Relaxed structures: I41/a BaWO4(112) on I-4 Cu2ZnSnS4(001)

1 cell of BaWO4(112) on 2 of Cu2ZnSnS4(001), with [11-1] along [110]; the film is strained by +2.7% and −3.8% in the plane and +0.6% along its normal. The learned potential PET-MAD placed the film on the substrate, for up to three pairs of terminations. DFT then relaxed up to 6 Å on each side of the interface, with the rest of the substrate held and the rest of the film rigid, and the same atoms of each slab alone.

The interface (12 Ba, 20 Cu, 48 O, 40 S, 10 Sn, 12 W and 10 Zn atoms), relaxed in r2SCAN+rVV10:
152
Lattice="5.3958 5.3958 0 -5.3958 5.3958 0 0 0 60.48" pbc="T T F"
Cu 2.668 2.717 6.844
Zn 0.033 10.752 7.016
S -1.291 3.991 7.404
S 1.276 6.786 7.399
S 1.306 1.464 7.799
S -1.312 9.31 7.795
Cu -0.228 2.874 9.017
Sn -2.445 5.202 8.991
Sn 2.458 5.595 8.982
Cu 0.237 7.917 9.013
S -1.304 1.371 10.388
S 1.247 4.002 10.385
S -1.238 6.794 10.391
S 1.303 9.428 10.384
Zn -2.701 2.701 11.694
Zn 2.698 2.699 11.665
Cu 0.001 5.392 11.708
Cu 5.391 5.397 11.677
S -1.393 4.125 12.984
S 4.003 4.125 12.984
S -4.003 6.666 12.984
S 1.393 6.666 12.984
Sn 0 2.698 14.377
Cu -2.698 5.396 14.377
Cu 2.698 5.396 14.377
Sn 0 8.094 14.377
S -3.968 4.091 15.769
S 1.427 4.091 15.769
S -1.427 6.701 15.769
S 3.968 6.701 15.769
Zn 0 0 17.069
Cu -2.698 2.698 17.069
Cu 2.698 2.698 17.069
Zn 0 5.396 17.069
S 1.305 1.427 18.369
S -1.305 3.968 18.369
S 1.305 6.823 18.369
S -1.305 9.364 18.369
Cu 0 2.698 19.761
Sn -2.698 5.396 19.761
Sn 2.698 5.396 19.761
Cu 0 8.094 19.761
S -1.27 1.393 21.154
S 1.27 4.003 21.154
S -1.27 6.789 21.154
S 1.27 9.399 21.154
Cu 0 0 22.453
Zn -2.698 2.698 22.453
Zn 2.698 2.698 22.453
Cu 0 5.396 22.453
S -1.393 4.125 23.753
S 4.003 4.125 23.753
S -4.003 6.666 23.753
S 1.393 6.666 23.753
Sn 0 2.698 25.146
Cu -2.698 5.396 25.146
Cu 2.698 5.396 25.146
Sn 0 8.094 25.146
S -3.968 4.091 26.538
S 1.427 4.091 26.538
S -1.427 6.701 26.538
S 3.968 6.701 26.538
Cu 2.704 2.703 27.816
Zn -5.388 5.388 27.831
Cu -2.693 2.706 27.854
Zn -0.006 5.399 27.861
S 1.291 1.461 29.097
S -1.236 9.29 29.108
S -1.342 3.995 29.183
S 1.306 6.839 29.173
Cu 0.004 2.715 30.519
Sn 2.717 5.3 30.45
Sn -2.713 5.506 30.561
Cu -0.025 8.027 30.645
S -1.168 1.201 31.859
S 1.41 3.902 31.895
S 1.215 9.549 31.968
S -1.522 6.975 32.117
Cu 0.071 5.556 32.204
Zn 2.727 8.043 32.633
O 1.41 6.781 33.637
O -1.701 3.517 34.223
O 1.092 3.994 34.885
Ba 3.676 4.559 34.899
O -0.025 1.296 35.087
Ba -3.009 5.711 35.065
W -0.324 3.044 35.289
W 1.028 7.161 35.331
O 0.798 8.928 35.401
O -0.496 6.372 35.823
O 2.467 6.567 36.196
O 2.41 2.486 36.782
O -0.795 3.408 36.962
O 4.674 4.753 37.586
O -3.266 5.07 37.827
O 0.941 7.877 38.316
W 2.116 2.923 38.485
Ba -0.661 5.609 38.526
W 0.709 9.637 38.51
O 1.84 4.677 38.629
Ba 3.463 6.916 38.604
O 0.71 2.068 39.172
O -1.837 7.853 39.414
O -1.866 3.737 40.152
O 0.463 10.012 40.254
O 0.428 5.894 40.993
O 3.283 6.312 41.224
O 2.165 3.667 41.729
Ba 0.524 1.395 41.875
W -2.136 4.094 41.883
W 1.889 5.419 41.897
Ba -0.768 8.117 41.904
O -2.408 5.846 42.055
O 1.864 8.601 42.556
O -0.677 3.616 42.788
O 4.69 4.896 43.526
O 1.623 5.776 43.628
O 1.587 1.658 44.367
O -0.954 7.472 44.598
O -2.071 4.827 45.103
Ba 1.684 7.95 45.249
Ba 0.392 3.881 45.278
W 4.42 5.254 45.257
W -2.348 6.579 45.271
O -1.249 1.61 45.429
O 3.023 4.364 45.93
O 0.482 10.171 46.162
O 0.453 6.056 46.9
O -2.614 6.935 47.002
O -2.649 2.817 47.742
O 0.206 3.235 47.972
Ba 2.837 3.703 48.646
O 4.434 6.014 48.617
W 0.193 6.472 48.616
W -1.2 2.384 48.671
Ba -3.864 5.08 48.727
O 0 8.228 48.732
O -1.267 5.748 49.35
O 1.586 5.93 49.58
O -1.544 2.889 50.341
O 1.44 1.942 50.352
O 3.997 4.017 51.032
O -3.905 4.328 51.473
Ba -1.347 5.107 51.992
Ba 2.809 6.225 51.992
W 1.241 2.386 52.084
W -0.022 8.982 52.102
O 1.181 4.173 52.259
O 0.289 7.207 52.251
O -0.322 1.871 52.733
O -2.817 7.057 52.977
O -0.421 9.701 53.622

The strained slab of I41/a BaWO4(112) alone (12 Ba, 48 O and 12 W atoms), relaxed in r2SCAN+rVV10:
72
Lattice="5.3958 5.3958 0 -5.3958 5.3958 0 0 0 33.6" pbc="T T F"
O 1.354 6.385 6.751
O -1.673 3.582 7.427
O 1.228 3.439 7.648
O -0.256 1.105 8.161
O 0.641 8.856 8.153
W -0.315 2.894 8.318
W 0.954 7.079 8.284
Ba 3.511 4.448 8.377
Ba -3.12 5.56 8.382
O -0.559 6.321 8.896
O 2.324 6.642 9.362
O -0.502 3.347 10.048
O -2.945 7.789 10.029
O 4.722 4.73 10.793
O -3.212 4.933 11.019
Ba -0.614 5.593 11.65
O 0.922 7.837 11.638
W 2.118 2.897 11.704
Ba 3.485 6.965 11.738
O 1.884 4.664 11.777
W 0.728 9.595 11.754
O 0.72 2.04 12.413
O -1.828 7.858 12.629
O -1.857 3.743 13.367
O 0.472 10.018 13.469
O 0.436 5.9 14.209
O 3.291 6.318 14.439
O 2.173 3.673 14.945
Ba 0.533 1.401 15.09
W -2.127 4.1 15.098
W 1.897 5.425 15.112
Ba -0.759 8.123 15.119
O -2.399 5.852 15.27
O 1.872 8.607 15.771
O -0.669 3.622 16.003
O 4.698 4.902 16.741
O 1.631 5.782 16.843
O 1.596 1.663 17.583
O -0.945 7.477 17.813
O -2.063 4.832 18.319
Ba 0.4 3.886 18.494
W 4.428 5.259 18.472
W -2.339 6.584 18.486
Ba 1.692 7.956 18.465
O -1.24 1.616 18.644
O 3.032 4.37 19.145
O 0.491 10.177 19.378
O 0.462 6.061 20.116
O -2.605 6.941 20.217
O -2.641 2.823 20.957
O 0.214 3.241 21.187
O 4.442 6.02 21.832
W 0.201 6.478 21.831
W -1.191 2.39 21.886
Ba 2.846 3.708 21.861
Ba -3.855 5.086 21.943
O 0.008 8.234 21.947
O -1.258 5.754 22.566
O 1.594 5.935 22.795
O 1.449 1.947 23.567
O -1.536 2.895 23.556
O 4.005 4.022 24.247
O -3.897 4.333 24.688
Ba -1.339 5.113 25.208
Ba 2.818 6.231 25.207
W 1.249 2.392 25.299
W -0.014 8.987 25.317
O 1.189 4.178 25.474
O 0.298 7.213 25.467
O -0.313 1.877 25.948
O -2.808 7.063 26.192
O -0.413 9.707 26.837

The interface (12 Ba, 20 Cu, 48 O, 40 S, 10 Sn, 12 W and 10 Zn atoms), relaxed in r2SCAN+rVV10:
152
Lattice="5.3958 5.3958 0 -5.3958 5.3958 0 0 0 60.48" pbc="T T F"
Sn -2.011 4.812 6.616
Cu -0.123 2.827 7.535
S 1.45 4.235 7.734
S 3.944 6.588 7.735
S -4.053 4.078 7.836
S -1.204 6.821 7.817
Zn 2.673 2.724 8.907
Cu 0.039 0.102 9.007
Zn 2.616 7.963 8.991
Cu -0.026 5.345 9.068
S -1.45 4.073 10.422
S 4.023 4.155 10.352
S 1.371 6.588 10.441
S -3.949 6.685 10.406
Sn 0.007 2.693 11.748
Sn -0.009 8.102 11.732
Cu -2.689 5.389 11.79
Cu 2.738 5.356 11.784
S -3.968 4.091 13.182
S 1.427 4.091 13.182
S -1.427 6.701 13.182
S 3.968 6.701 13.182
Zn 0 0 14.482
Cu -2.698 2.698 14.482
Cu 2.698 2.698 14.482
Zn 0 5.396 14.482
S 1.305 1.427 15.782
S -1.305 3.968 15.782
S 1.305 6.823 15.782
S -1.305 9.364 15.782
Cu 0 2.698 17.174
Sn -2.698 5.396 17.174
Sn 2.698 5.396 17.174
Cu 0 8.094 17.174
S -1.27 1.393 18.567
S 1.27 4.003 18.567
S -1.27 6.789 18.567
S 1.27 9.399 18.567
Cu 0 0 19.867
Zn -2.698 2.698 19.867
Zn 2.698 2.698 19.867
Cu 0 5.396 19.867
S -1.393 4.125 21.166
S 4.003 4.125 21.166
S -4.003 6.666 21.166
S 1.393 6.666 21.166
Sn 0 2.698 22.559
Cu -2.698 5.396 22.559
Cu 2.698 5.396 22.559
Sn 0 8.094 22.559
S -3.968 4.091 23.951
S 1.427 4.091 23.951
S -1.427 6.701 23.951
S 3.968 6.701 23.951
Zn 0 0 25.251
Cu -2.698 2.698 25.251
Cu 2.698 2.698 25.251
Zn 0 5.396 25.251
S 1.305 1.427 26.551
S -1.305 3.968 26.551
S 1.305 6.823 26.551
S -1.305 9.364 26.551
Sn -2.697 5.383 27.916
Cu 0.024 8.113 27.922
Cu -0.056 2.661 27.993
Sn 2.688 5.404 27.958
S 1.329 3.95 29.304
S -1.131 6.646 29.269
S 1.203 9.5 29.298
S -1.434 1.451 29.461
Zn -2.57 7.958 30.453
Cu 5.318 5.457 30.701
Zn 2.473 8.194 30.764
Cu -0.531 5.743 31.35
S 1.124 1.713 31.856
S -0.942 9.108 31.897
Cu -2.904 5.565 32.233
S 0.536 7.574 32.165
S -1.568 3.922 32.299
Sn 1.402 4.291 32.462
O 2.843 5.922 33.775
O 0.835 3.644 34.498
O 0.362 0.726 34.904
Ba -0.2 8.941 35.238
O -2.374 7.261 35.269
W 1.265 2.135 35.42
Ba -1.4 4.837 35.45
W 2.515 6.207 35.474
O 0.745 6.418 35.644
O -2.106 2.329 36.033
O 3.133 4.781 36.362
O -3.651 4.81 37.024
O 0.86 2.496 37.112
O -0.494 7.912 37.837
O -0.783 5.048 38.105
O 1.795 6.263 38.61
Ba -1.349 2.444 38.75
W -4.074 5.092 38.734
Ba 2.717 3.741 38.79
W 0.035 6.49 38.766
O 4.963 5.345 38.888
O -3.224 6.505 39.416
O -3.595 3.649 39.653
O 0.521 3.678 40.391
O -0.359 6.745 40.493
O 3.759 6.78 41.232
O 3.341 3.925 41.463
O -4.805 5.043 41.968
W 0.163 3.948 42.122
W 4.234 5.319 42.136
Ba -2.533 6.684 42.114
Ba 1.536 7.975 42.143
O -1.589 4.22 42.294
O 1.053 5.344 42.795
O 0.641 2.49 43.027
O -0.639 7.914 43.765
O 3.878 5.585 43.867
O -2.796 5.621 44.607
O 2.182 8.162 44.837
O -0.569 3.884 45.343
Ba 0.377 1.42 45.517
W -2.321 4.16 45.51
Ba 1.703 5.524 45.488
W -0.996 8.184 45.496
O 2.648 3.061 45.668
O -0.107 9.58 46.169
O -0.518 6.726 46.402
O 3.598 6.755 47.139
O -2.678 4.426 47.241
O 1.441 4.461 47.981
O 1.022 1.606 48.211
W 1.873 3.012 48.91
W 3.181 7.015 48.855
O -1.757 8.17 48.856
Ba 0.555 9.766 48.885
Ba -0.823 5.676 48.966
O 1.425 7.208 48.971
O -1.491 3.079 49.589
O 3.724 5.622 49.819
O 1.369 3.356 50.58
O -3.08 5.768 50.591
O 0.241 8.607 51.271
O -0.07 5.717 51.712
Ba -0.85 3.16 52.231
Ba 3.428 4.399 52.231
W -3.525 5.967 52.323
W 0.672 7.23 52.341
O 0.085 0.632 52.498
O 2.446 6.918 52.49
O -3.009 7.53 52.972
O -2.8 4.629 53.216
O -0.048 7.629 53.861
